Relaxed surfaces of TiZrIn2 (I4/mmm)

Miller indices refer to the conventional cell with roughly a = 4.3 Å, c = 8.6 Å. A slab's termination, or an adsorbate's site, needn't be the most stable one. Unless it was free, the lattice is the bulk crystal's, which may come from another functional.

A (112) slab (20 In, 10 Ti and 10 Zr atoms), relaxed in r2SCAN:
40
Lattice="8.1389 0 0 1.0472 8.062 0 0 0 25.0463" pbc="T T F"
In 0.554 1.668 7.282
In 2.851 3.721 7.317
In 5.147 5.699 7.282
In 7.445 7.752 7.317
Zr 3.475 0.71 7.579
Ti 5.78 2.694 7.648
Zr 8.068 4.741 7.579
Ti 2.235 6.725 7.648
In 5.3 0.88 10.006
Ti 2.376 1.903 10.034
In 7.614 2.902 9.991
Zr 4.663 3.919 10.006
In 1.754 4.911 10.006
Ti 6.969 5.934 10.034
In 4.068 6.933 9.991
Zr 1.117 7.95 10.006
In 1.833 0.164 12.52
Ti 7.053 1.176 12.523
In 4.135 2.188 12.526
Zr 1.211 3.192 12.523
In 6.426 4.195 12.52
Ti 3.507 5.207 12.523
In 8.728 6.219 12.526
Zr 5.804 7.223 12.523
Ti 3.592 0.449 15.012
In 0.668 1.472 15.04
Zr 5.898 2.464 15.04
Ti 8.185 4.48 15.012
In 5.261 5.503 15.04
Zr 2.352 6.495 15.04
In 2.947 3.481 15.055
In 7.54 7.512 15.055
Ti 4.78 3.689 17.398
Ti 1.234 7.72 17.398
Zr 2.492 1.642 17.467
Zr 7.085 5.673 17.467
In 7.709 2.662 17.729
In 4.163 6.693 17.729
In 5.413 0.684 17.765
In 1.867 4.715 17.765

A (100) slab (20 In, 10 Ti and 10 Zr atoms), relaxed in r2SCAN:
40
Lattice="8.6259 0 0 4.3285 8.8209 0 0 0 23.6587" pbc="T T F"
In 2.158 2.195 7.362
In 6.471 2.195 7.362
In 6.483 6.626 7.362
In 10.796 6.626 7.362
Zr 4.321 4.41 7.511
Zr 8.634 4.41 7.511
Ti 0 0 7.632
Ti 4.313 0 7.632
In 4.315 2.22 9.611
In 8.628 2.22 9.611
In 4.327 6.601 9.611
In 8.64 6.601 9.611
Zr 2.156 0 9.663
Zr 6.469 0 9.663
Ti 2.164 4.41 9.652
Ti 6.477 4.41 9.652
Ti 0 0 11.829
Ti 4.313 0 11.829
In 2.163 2.212 11.829
In 6.476 2.212 11.829
Zr 4.321 4.41 11.829
Zr 8.634 4.41 11.829
In 6.479 6.609 11.829
In 10.792 6.609 11.829
Zr 2.156 0 13.996
Zr 6.469 0 13.996
In 4.315 2.22 14.048
In 8.628 2.22 14.048
Ti 2.164 4.41 14.006
Ti 6.477 4.41 14.006
In 4.327 6.601 14.048
In 8.64 6.601 14.048
Ti 0 0 16.027
Ti 4.313 0 16.027
Zr 4.321 4.41 16.148
Zr 8.634 4.41 16.148
In 2.158 2.195 16.297
In 6.471 2.195 16.297
In 6.483 6.626 16.297
In 10.796 6.626 16.297

A (213) slab (32 In, 16 Ti and 16 Zr atoms, net moment 0.3 μB), relaxed in r2SCAN:
64
Lattice="9.6514 0 0 -1.8988 10.5553 0 0 0 27.9342" pbc="T T F"
In 4.815 1.897 7.823
In 3.849 7.252 7.828
Ti 2.099 9.615 7.792
Zr 5.643 4.851 8.402
Zr 4.831 10.128 8.414
In 7.698 2.468 8.552
In 6.756 7.691 8.553
Ti 9.578 0.039 9.245
Ti 8.597 5.304 9.235
In 0.931 2.948 9.281
In -0.01 8.178 9.267
Zr 1.945 5.837 9.84
Zr 2.906 0.545 9.947
In 3.813 3.426 10.271
In 2.935 8.694 10.387
Ti 5.778 1.046 10.792
Ti 4.817 6.306 10.772
In 6.728 3.939 11.126
In 5.806 9.21 11.156
Zr 8.683 1.588 11.533
Zr 7.746 6.866 11.526
In 0.038 4.471 11.884
In -0.909 9.75 11.916
Ti 1.939 2.12 12.314
Ti 1 7.391 12.33
In 2.896 5.031 12.738
In 1.963 10.305 12.775
Zr 4.819 2.678 13.177
Zr 3.883 7.948 13.207
In 6.767 0.294 13.586
In 5.811 5.567 13.584
Ti 7.728 3.194 13.963
Ti 6.8 8.459 13.971
In 0.008 0.804 14.348
In -0.935 6.086 14.351
Zr 0.994 3.704 14.727
Zr 0.058 8.975 14.757
In 2.914 1.348 15.159
In 1.981 6.622 15.196
Ti 3.876 4.261 15.605
Ti 2.938 9.533 15.62
In 5.785 1.903 16.018
In 4.839 7.182 16.05
Zr 6.782 4.787 16.408
Zr 5.845 10.064 16.401
In 8.722 2.443 16.778
In 7.8 7.714 16.808
Ti 0.998 0.052 17.143
Ti 0.059 5.347 17.162
In 1.942 2.959 17.547
In 1.064 8.226 17.663
Zr 3.87 0.553 17.987
Zr 2.931 5.816 18.094
Ti 6.849 1.058 18.689
In 4.886 3.475 18.667
Ti 5.931 6.349 18.699
In 3.946 8.705 18.653
In 7.772 3.962 19.381
In 6.83 9.184 19.382
Zr 0.046 1.524 19.52
Zr -0.767 6.802 19.532
Ti 2.778 2.038 20.142
In 1.027 4.4 20.107
In 0.062 9.755 20.111

A (215) slab (32 In, 16 Ti and 16 Zr atoms), relaxed in r2SCAN:
64
Lattice="8.1297 0 0 -3.3099 15.5478 0 0 0 25.4245" pbc="T T F"
In 1.375 0.962 7.759
In 3.946 8.923 7.829
Zr -1.632 12.592 7.846
In 0.423 3.905 8.335
In 3.036 11.707 8.343
Ti 2.174 6.555 8.372
Ti 4.487 14.244 8.375
Zr 6.821 1.473 8.834
In 1.619 14.434 8.776
In -0.715 6.769 8.861
Zr 1.22 9.234 8.926
In 3.879 1.735 9.495
Ti 5.739 4.234 9.535
In -1.775 9.607 9.559
Ti 0.136 11.976 9.703
Zr -1.131 14.706 10.014
Zr 4.571 7.067 10.084
In 2.822 4.446 10.238
In 5.24 12.234 10.506
Ti 1.021 1.984 10.73
Ti 3.468 9.765 10.865
In 4.046 15.037 11.117
In 1.662 7.247 11.168
Zr -0.085 4.745 11.308
Zr 2.4 12.548 11.424
In 6.225 2.24 11.707
In 0.564 9.994 11.827
Ti -1.24 7.54 12.038
Ti 1.154 15.287 11.962
In 5.101 5.033 12.355
In -0.58 12.804 12.466
Zr 3.306 2.501 12.633
Zr 5.791 10.283 12.793
In -1.762 15.527 12.959
In 3.996 7.75 13.07
Ti 2.208 5.243 13.387
Ti 4.633 13.044 13.464
In 0.404 2.789 13.598
In 2.873 10.543 13.718
Zr 6.697 0.235 14.001
Zr 1.052 8.038 14.117
In -0.694 5.536 14.257
In 1.74 13.294 14.308
Ti 5.629 3.019 14.56
Ti -0.054 10.8 14.695
In 3.857 0.549 14.919
In 6.275 8.337 15.187
Zr 4.526 5.717 15.341
Zr -1.213 13.625 15.411
Ti 0.832 0.807 15.721
In 2.743 3.176 15.866
Ti 3.358 8.55 15.89
In 5.218 11.048 15.93
Zr -0.252 3.549 16.499
In 1.683 6.014 16.564
Zr 2.277 11.31 16.591
In 4.168 13.898 16.65
In 6.06 1.076 17.081
Ti -1.206 6.229 17.053
In 0.544 8.878 17.09
Ti 1.3 14.087 17.051
Zr 2.598 0.19 17.579
In 5.152 3.862 17.596
In -0.407 11.821 17.665

A (312) slab (32 In, 16 Ti and 16 Zr atoms), relaxed in r2SCAN:
64
Lattice="5.3624 0 0 -2.2225 23.5034 0 0 0 24.1509" pbc="T T F"
In 0.749 8.41 7.427
In 2.319 20.162 7.427
In 2.65 2.522 7.472
In -1.143 14.274 7.472
Zr 1.789 5.491 7.686
Ti -0.162 11.288 7.725
Zr 3.359 17.243 7.686
Ti 1.408 23.04 7.725
In 0.929 0.286 8.634
In 2.499 12.038 8.634
In 4.464 6.169 8.698
In 0.671 17.921 8.698
Ti -0.023 3.226 8.826
Zr 3.433 9.101 8.757
Ti 1.547 14.978 8.826
Zr -0.36 20.853 8.757
Zr 3.596 1.036 10.127
In 2.67 3.978 10.133
In 0.777 9.845 10.127
Zr -0.197 12.787 10.127
In -1.122 15.729 10.133
In 2.347 21.596 10.127
Ti 1.755 6.936 10.155
Ti 3.325 18.688 10.155
In 0.913 1.798 11.39
Zr -0.023 4.747 11.405
In 4.4 7.687 11.383
Ti 3.459 10.611 11.43
In 2.483 13.55 11.39
Zr 1.547 16.499 11.405
In 0.608 19.439 11.383
Ti -0.334 22.362 11.43
Ti 3.574 2.614 12.721
Zr 1.693 8.478 12.746
Ti -0.219 14.366 12.721
Zr 3.263 20.23 12.746
In 2.632 5.537 12.768
In 0.757 11.427 12.761
In -1.16 17.289 12.768
In 2.327 23.179 12.761
Zr 1.867 0.438 14.024
In 0.893 3.38 14.024
Ti -0.085 6.289 13.996
In 4.362 9.247 14.018
Zr 3.437 12.189 14.024
In 2.463 15.132 14.024
Ti 1.484 18.04 13.996
In 0.57 20.999 14.018
Ti 1.693 9.999 15.325
Ti 3.263 21.75 15.325
Zr 3.599 4.124 15.394
Zr -0.193 15.875 15.394
In 4.533 1.187 15.517
In 2.568 7.056 15.453
In 0.741 12.939 15.517
In -1.224 18.808 15.453
Ti 1.832 1.937 16.426
Ti 3.402 13.689 16.426
Zr -0.119 7.734 16.465
Zr 1.451 19.486 16.465
In 0.921 4.815 16.723
In -0.98 10.702 16.679
In 2.491 16.566 16.723
In 0.59 22.454 16.679

A (213) slab (16 In, 8 Ti and 8 Zr atoms, net moment 0.2 μB), relaxed in r2SCAN with the first 12 atoms held:
32
Lattice="5.3624 0 0 1.7088 9.499 0 0 0 27.5306" pbc="T T F"
Zr 5.333 8.84 11.542
In 0.941 0.816 11.947
Ti 3.615 2.288 12.35
In 0.926 3.759 12.754
Zr 3.605 5.234 13.159
In 6.284 6.709 13.563
Ti 3.595 8.181 13.967
In 4.56 0.154 14.371
Zr 1.877 1.629 14.776
In 4.556 3.103 15.18
Ti 1.867 4.575 15.584
In 4.54 6.047 15.988
Ti 1.701 3.729 7.745
In 4.361 5.036 7.712
Zr 1.664 6.466 8.385
In 4.364 7.988 8.55
Ti 7.033 9.392 9.244
In 2.666 1.41 9.301
Zr 5.335 2.935 9.926
In 2.695 4.398 10.361
Ti 5.365 5.874 10.765
In 2.687 7.337 11.133
Zr 1.862 7.531 16.376
In 4.508 9.025 16.808
Ti 5.473 0.992 17.163
In 2.831 2.485 17.654
Zr 5.537 3.897 18.047
In 2.877 5.419 18.601
Ti 5.551 6.935 18.665
In 2.879 8.328 19.36
Zr 3.907 0.391 19.541
In 1.159 1.763 20.032

A (001) slab (12 In, 6 Ti and 6 Zr atoms), relaxed in r2SCAN with the first 8 atoms held:
24
Lattice="4.3293 0 0 0 8.6259 0 0 0 26.0287" pbc="T T F"
In 2.165 0.017 11.916
In 0 2.178 11.91
In 2.165 4.33 11.916
In 0 6.491 11.91
Zr 0 0.023 14.118
Ti 2.165 2.18 14.118
Zr 0 4.336 14.118
Ti 2.165 6.493 14.118
In 2.165 0.014 7.492
In 0 2.167 7.524
In 2.165 4.327 7.492
In 0 6.48 7.524
Ti 0 0.012 9.718
Zr 2.165 2.172 9.667
Ti 0 4.325 9.718
Zr 2.165 6.485 9.667
In 2.165 0.037 16.304
In 0 2.177 16.311
In 2.165 4.35 16.304
In 0 6.49 16.311
Ti 0 0.015 18.33
Ti 0 4.328 18.33
Zr 2.165 2.207 18.556
Zr 2.165 6.52 18.556

A (323) slab (20 In, 10 Ti and 10 Zr atoms, net moment 0.4 μB), relaxed in r2SCAN with the first 16 atoms held:
40
Lattice="8.1389 0 0 -3.6373 9.1277 0 0 0 25.8057" pbc="T T F"
Zr -0.111 8.312 10.826
In 0.607 0.153 11.106
Ti 5.823 1.122 11.38
In 2.9 2.092 11.654
Zr -0.019 3.06 11.934
In 5.2 4.029 12.214
Ti 2.277 4.998 12.488
In -0.646 5.968 12.763
Zr 4.574 6.936 13.043
In 1.655 7.904 13.323
Ti -1.269 8.874 13.597
In 7.584 0.715 13.871
Zr 4.665 1.684 14.151
In 1.746 2.652 14.431
Ti -1.177 3.622 14.706
In 4.039 4.591 14.98
In 3.756 6.908 7.697
Zr -1.564 5.944 7.802
In -1.981 8.846 8.185
Ti 0.935 7.806 8.266
Zr 6.894 0.596 8.706
In 3.977 1.599 8.673
Ti 1.125 2.492 9.308
In 6.358 3.439 9.349
Zr 3.49 4.485 9.64
In 0.551 5.37 9.866
Ti -2.446 6.373 10.362
In 2.798 7.338 10.568
Zr 1.132 5.544 15.235
In -1.796 6.515 15.48
Ti 3.437 7.5 15.835
In 0.526 8.469 16.254
Zr 1.225 0.258 16.385
In 6.48 1.21 16.76
Ti 3.552 2.225 16.764
In 0.689 3.115 17.431
Zr 5.898 4.146 17.394
In 2.985 5.09 17.765
Ti -0.025 5.995 17.777
In 5.306 7.001 18.265

A (323) slab (20 In, 10 Ti and 10 Zr atoms, net moment 0.2 μB), relaxed in r2SCAN with the first 16 atoms held:
40
Lattice="8.1389 0 0 -3.6373 9.1277 0 0 0 25.8111" pbc="T T F"
Ti 2.277 4.998 10.826
In -0.646 5.968 11.1
Zr 4.574 6.936 11.38
In 1.655 7.904 11.66
Ti -1.269 8.874 11.934
In 7.584 0.715 12.209
Zr 4.665 1.684 12.488
In 1.746 2.652 12.768
Ti -1.177 3.622 13.043
In 4.039 4.591 13.317
Zr 1.119 5.559 13.597
In -1.8 6.528 13.877
Ti 3.416 7.497 14.151
In 0.493 8.467 14.426
Zr 1.211 0.307 14.706
In 6.431 1.276 14.985
Ti 0.956 2.683 7.841
In 6.223 3.54 7.762
In 0.4 5.52 8.138
Zr 3.342 4.475 8.17
In 2.747 7.439 8.731
Ti -2.478 6.392 8.777
Zr -0.139 8.327 9.234
In 0.581 0.145 9.265
Ti 5.844 1.136 9.752
In 2.943 2.061 9.894
Zr -0.032 3.091 10.335
In 5.176 4.021 10.568
Ti 3.525 2.256 15.211
In 0.579 3.211 15.481
Zr 5.76 4.162 15.906
In 2.865 5.164 16.195
Ti -0.06 6.077 16.311
In 5.214 7.058 16.847
Zr 2.304 8.013 16.844
Ti 0.129 0.856 17.292
In -0.591 8.9 17.375
In 5.407 1.76 17.828
Zr 2.466 2.706 17.824
In -0.37 3.732 18.271

A (301) slab (32 In, 16 Ti and 16 Zr atoms, net moment 2 μB), relaxed in r2SCAN:
64
Lattice="8.6587 0 0 -2.1647 13.4097 0 0 0 26.3483" pbc="T T F"
In 2.091 1.449 7.801
In 6.564 1.453 7.802
Ti 6.49 12.784 7.814
Zr -0.001 3.695 8.267
Zr 4.329 3.656 8.287
In 6.49 5.878 8.445
In 2.168 5.868 8.451
In 6.495 10.117 9.04
Ti 0.014 7.962 9.063
Ti 4.314 7.965 9.057
In 2.162 10.104 9.142
Zr 0.038 12.282 9.606
Zr 4.289 12.282 9.611
In 4.33 1.102 9.864
In -0.004 1.176 10.014
Ti 2.177 3.318 10.344
Ti 6.48 3.328 10.341
In -0.002 5.468 10.687
In 4.33 5.468 10.682
Zr 6.494 7.651 11.047
Zr 2.164 7.642 11.068
In -0.005 9.843 11.362
In 4.335 9.84 11.353
Ti 2.162 12.039 11.717
Ti 6.497 12.032 11.72
In 2.174 0.792 12.092
In 6.485 0.788 12.101
Zr 4.334 2.938 12.491
Zr -0.006 2.957 12.51
In 2.169 5.106 12.83
In 6.489 5.114 12.831
Ti -0.005 7.297 13.174
Ti 4.335 7.311 13.175
In 2.16 9.502 13.518
In 6.499 9.494 13.517
Zr 4.335 11.651 13.838
Zr -0.005 11.67 13.857
In 0.009 0.41 14.247
In 4.32 0.406 14.256
Ti 2.167 2.569 14.631
Ti 6.491 2.576 14.628
In -0.006 4.768 14.995
In 4.335 4.764 14.987
Zr 2.165 6.966 15.28
Zr 6.494 6.957 15.301
In -0.001 9.14 15.666
In 4.331 9.139 15.661
Ti 2.152 11.29 16.004
Ti 6.508 11.28 16.007
In 6.498 0.022 16.334
In 2.164 0.096 16.484
Zr 0.04 2.325 16.737
Zr 4.292 2.326 16.742
In 2.167 4.503 17.206
In 6.493 4.491 17.309
Ti 0.015 6.643 17.292
Ti 4.315 6.646 17.285
In 2.161 8.74 17.897
In 6.498 8.73 17.903
Zr 4.33 10.913 18.081
Zr 0 10.952 18.061
Ti 6.498 1.824 18.535
In 2.238 13.159 18.547
In 6.424 13.155 18.546

A (116) slab (32 In, 16 Ti and 16 Zr atoms), relaxed in r2SCAN with the first 24 atoms held:
64
Lattice="10.1774 0 0 0.0351 12.222 0 0 0 25.5961" pbc="T T F"
Zr 9.099 0.026 11.472
In 4.014 1.555 11.469
Ti 9.107 3.081 11.472
In 4.023 4.607 11.475
Zr 9.116 6.137 11.472
In 4.031 7.666 11.469
Ti 9.125 9.192 11.472
In 4.041 10.718 11.475
Ti 1.675 0.029 12.797
In 6.768 1.555 12.8
Zr 1.684 3.085 12.797
In 6.776 4.614 12.794
Ti 1.692 6.14 12.797
In 6.786 7.666 12.8
Zr 1.701 9.196 12.797
In 6.794 10.725 12.794
Zr 4.429 0.033 14.121
In 9.521 1.562 14.118
Ti 4.437 3.088 14.121
In 9.531 4.615 14.124
Zr 4.446 6.144 14.121
In 9.539 7.673 14.118
Ti 4.455 9.2 14.121
In 9.548 10.726 14.124
Zr 0.887 3.027 7.618
Zr 0.905 9.138 7.617
Ti 0.788 6.1 7.822
Ti 0.805 12.211 7.822
In 8.553 4.59 8.642
In 8.57 10.701 8.642
In 8.561 1.537 8.659
In 8.578 7.648 8.659
Zr 3.571 0.013 8.816
Zr 3.588 6.124 8.816
Ti 3.472 3.086 9.032
Ti 3.49 9.197 9.032
Zr 6.35 3.09 10.11
Zr 6.367 9.201 10.11
Ti 6.351 0.018 10.192
In 1.222 1.542 10.216
In 1.214 4.594 10.205
Ti 6.368 6.129 10.192
In 1.24 7.653 10.216
In 1.231 10.705 10.205
Ti 7.233 0.044 15.358
Zr 7.199 3.1 15.443
Ti 7.25 6.155 15.358
Zr 7.216 9.211 15.443
In 2.131 1.581 15.634
In 2.137 4.608 15.605
In 2.149 7.692 15.634
In 2.154 10.719 15.605
Ti 9.914 3.1 16.617
Ti 9.931 9.211 16.617
Zr 9.915 0.044 16.717
In 4.985 1.54 16.725
In 4.998 4.658 16.73
Zr 9.933 6.155 16.717
In 5.003 7.651 16.725
In 5.016 10.769 16.73
In 7.781 1.557 18.053
In 7.792 4.649 18.057
In 7.799 7.668 18.053
In 7.81 10.76 18.057

A (114) slab (24 In, 12 Ti and 12 Zr atoms), relaxed in r2SCAN:
48
Lattice="8.1297 0 0 3.5627 11.3367 0 0 0 25.7286" pbc="T T F"
In 5.948 4.119 7.554
In 4.785 6.93 7.574
Zr 3.247 4.61 8.478
Zr 9.315 10.357 8.521
Ti 4.415 1.789 8.642
Ti 10.203 7.469 8.652
In 8.431 5.111 9.049
In 7.33 7.994 9.02
In 1.475 2.204 9.069
In 6.251 10.788 9.126
Zr 6.772 2.761 10.113
Zr 4.486 8.479 10.122
Ti 5.623 5.628 10.222
Ti 11.527 11.298 10.307
In 5.009 0.383 11.148
In 3.835 3.246 11.125
In 2.708 6.07 11.126
In 9.713 8.95 11.154
Ti 9.044 3.712 11.9
Zr 7.941 6.574 11.871
Ti 6.792 9.385 11.925
Zr 2.119 0.903 11.953
In 6.157 4.178 12.838
In 4.997 7.045 12.839
In 7.297 1.371 12.89
In 3.89 9.841 12.89
Ti 4.409 1.838 13.828
Zr 3.204 4.647 13.775
Ti 10.224 7.502 13.803
Zr 9.075 10.313 13.857
In 1.489 2.304 14.604
In 8.444 5.167 14.581
In 7.303 7.937 14.574
In 6.178 10.817 14.603
Ti 5.489 5.589 15.42
Ti 11.393 11.259 15.507
Zr 6.681 2.788 15.614
Zr 4.401 8.408 15.607
In 2.636 6.099 16.603
In 5.022 0.439 16.68
In 3.849 3.346 16.66
In 9.686 8.893 16.71
Ti 9.038 3.761 17.086
Ti 6.814 9.419 17.075
Zr 2.076 0.94 17.25
Zr 7.699 6.532 17.208
In 7.505 1.429 18.175
In 4.103 9.956 18.154

A (114) slab (24 In, 12 Ti and 12 Zr atoms), relaxed in r2SCAN with the first 16 atoms held:
48
Lattice="8.1297 0 0 3.5627 11.3367 0 0 0 24.8321" pbc="T T F"
In 1.567 2.32 11.074
In 8.555 5.151 11.08
In 7.413 7.988 11.074
In 6.272 10.819 11.08
Zr 6.779 2.787 11.971
Ti 5.637 5.621 11.971
Zr 4.496 8.455 11.971
Ti 11.484 11.289 11.971
In 5.003 0.423 12.861
In 3.862 3.254 12.867
In 2.719 6.091 12.861
In 9.708 8.922 12.867
Zr 2.086 0.89 13.758
Ti 9.074 3.724 13.758
Zr 7.932 6.558 13.758
Ti 6.79 9.392 13.758
In 4.893 0.354 7.5
In 3.735 3.174 7.487
In 2.61 6.022 7.5
In 9.581 8.843 7.487
Zr 2.192 0.891 8.465
Zr 8.038 6.56 8.465
Ti 9.156 3.731 8.566
Ti 6.873 9.399 8.566
In 7.375 1.385 9.086
In 6.243 4.175 9.062
In 5.091 7.053 9.086
In 3.959 9.844 9.062
Zr 3.39 4.695 10.148
Zr 9.236 10.363 10.148
Ti 4.51 1.858 10.204
Ti 10.356 7.526 10.204
In 7.326 1.402 14.626
In 6.193 4.203 14.6
In 5.042 7.07 14.626
In 3.91 9.871 14.6
Ti 4.381 1.839 15.465
Ti 10.227 7.508 15.465
Zr 3.281 4.668 15.58
Zr 9.127 10.336 15.58
In 1.562 2.356 16.629
In 8.552 5.176 16.624
In 7.408 8.025 16.629
In 6.268 10.844 16.624
Ti 5.682 5.659 17.052
Ti 11.528 11.327 17.052
Zr 6.604 2.806 17.216
Zr 4.32 8.474 17.216

A (116) slab (32 In, 16 Ti and 16 Zr atoms), relaxed in r2SCAN:
64
Lattice="10.1774 0 0 0.0351 12.222 0 0 0 24.275" pbc="T T F"
In 8.434 1.561 7.525
In 8.42 4.622 7.494
In 8.452 7.672 7.525
In 8.438 10.733 7.494
Zr 3.752 6.033 7.646
Zr 3.77 12.144 7.646
Ti 3.516 3.058 7.852
Ti 3.534 9.169 7.852
In 1.205 1.512 8.612
In 1.179 4.595 8.57
In 1.222 7.623 8.612
In 1.196 10.706 8.57
Zr 6.277 3.103 8.817
Zr 6.295 9.214 8.817
Ti 6.335 0.033 8.982
Ti 6.352 6.144 8.982
Zr 9.135 0.028 10.064
Ti 9.092 3.085 10.097
Zr 9.152 6.139 10.064
Ti 9.11 9.196 10.097
In 4.018 1.514 10.247
In 4.036 7.625 10.247
In 4.032 4.62 10.271
In 4.049 10.731 10.271
Ti 1.665 0.026 11.4
Zr 1.666 3.087 11.362
Ti 1.682 6.138 11.4
Zr 1.684 9.198 11.362
In 6.771 1.573 11.538
In 6.783 4.607 11.54
In 6.789 7.684 11.538
In 6.8 10.718 11.54
In 9.519 1.545 12.737
In 9.525 4.622 12.735
In 9.536 7.656 12.737
In 9.542 10.733 12.735
Zr 4.446 0.031 12.913
Ti 4.448 3.091 12.875
Zr 4.463 6.142 12.913
Ti 4.465 9.202 12.875
In 2.094 1.604 14.028
In 2.098 4.609 14.004
In 2.112 7.715 14.028
In 2.116 10.72 14.004
Ti 7.197 0.033 14.178
Zr 7.155 3.09 14.211
Ti 7.215 6.144 14.178
Zr 7.172 9.201 14.211
Ti 9.955 3.085 15.293
Ti 9.972 9.196 15.293
Zr 10.013 0.015 15.458
Zr 10.03 6.126 15.458
In 4.907 1.606 15.663
In 4.951 4.634 15.705
In 4.925 7.717 15.663
In 4.968 10.745 15.705
Ti 2.596 0.06 16.423
Ti 2.613 6.171 16.423
Zr 2.377 3.196 16.629
Zr 2.395 9.307 16.629
In 7.856 1.557 16.75
In 7.873 7.668 16.75
In 7.887 4.606 16.781
In 7.904 10.717 16.781
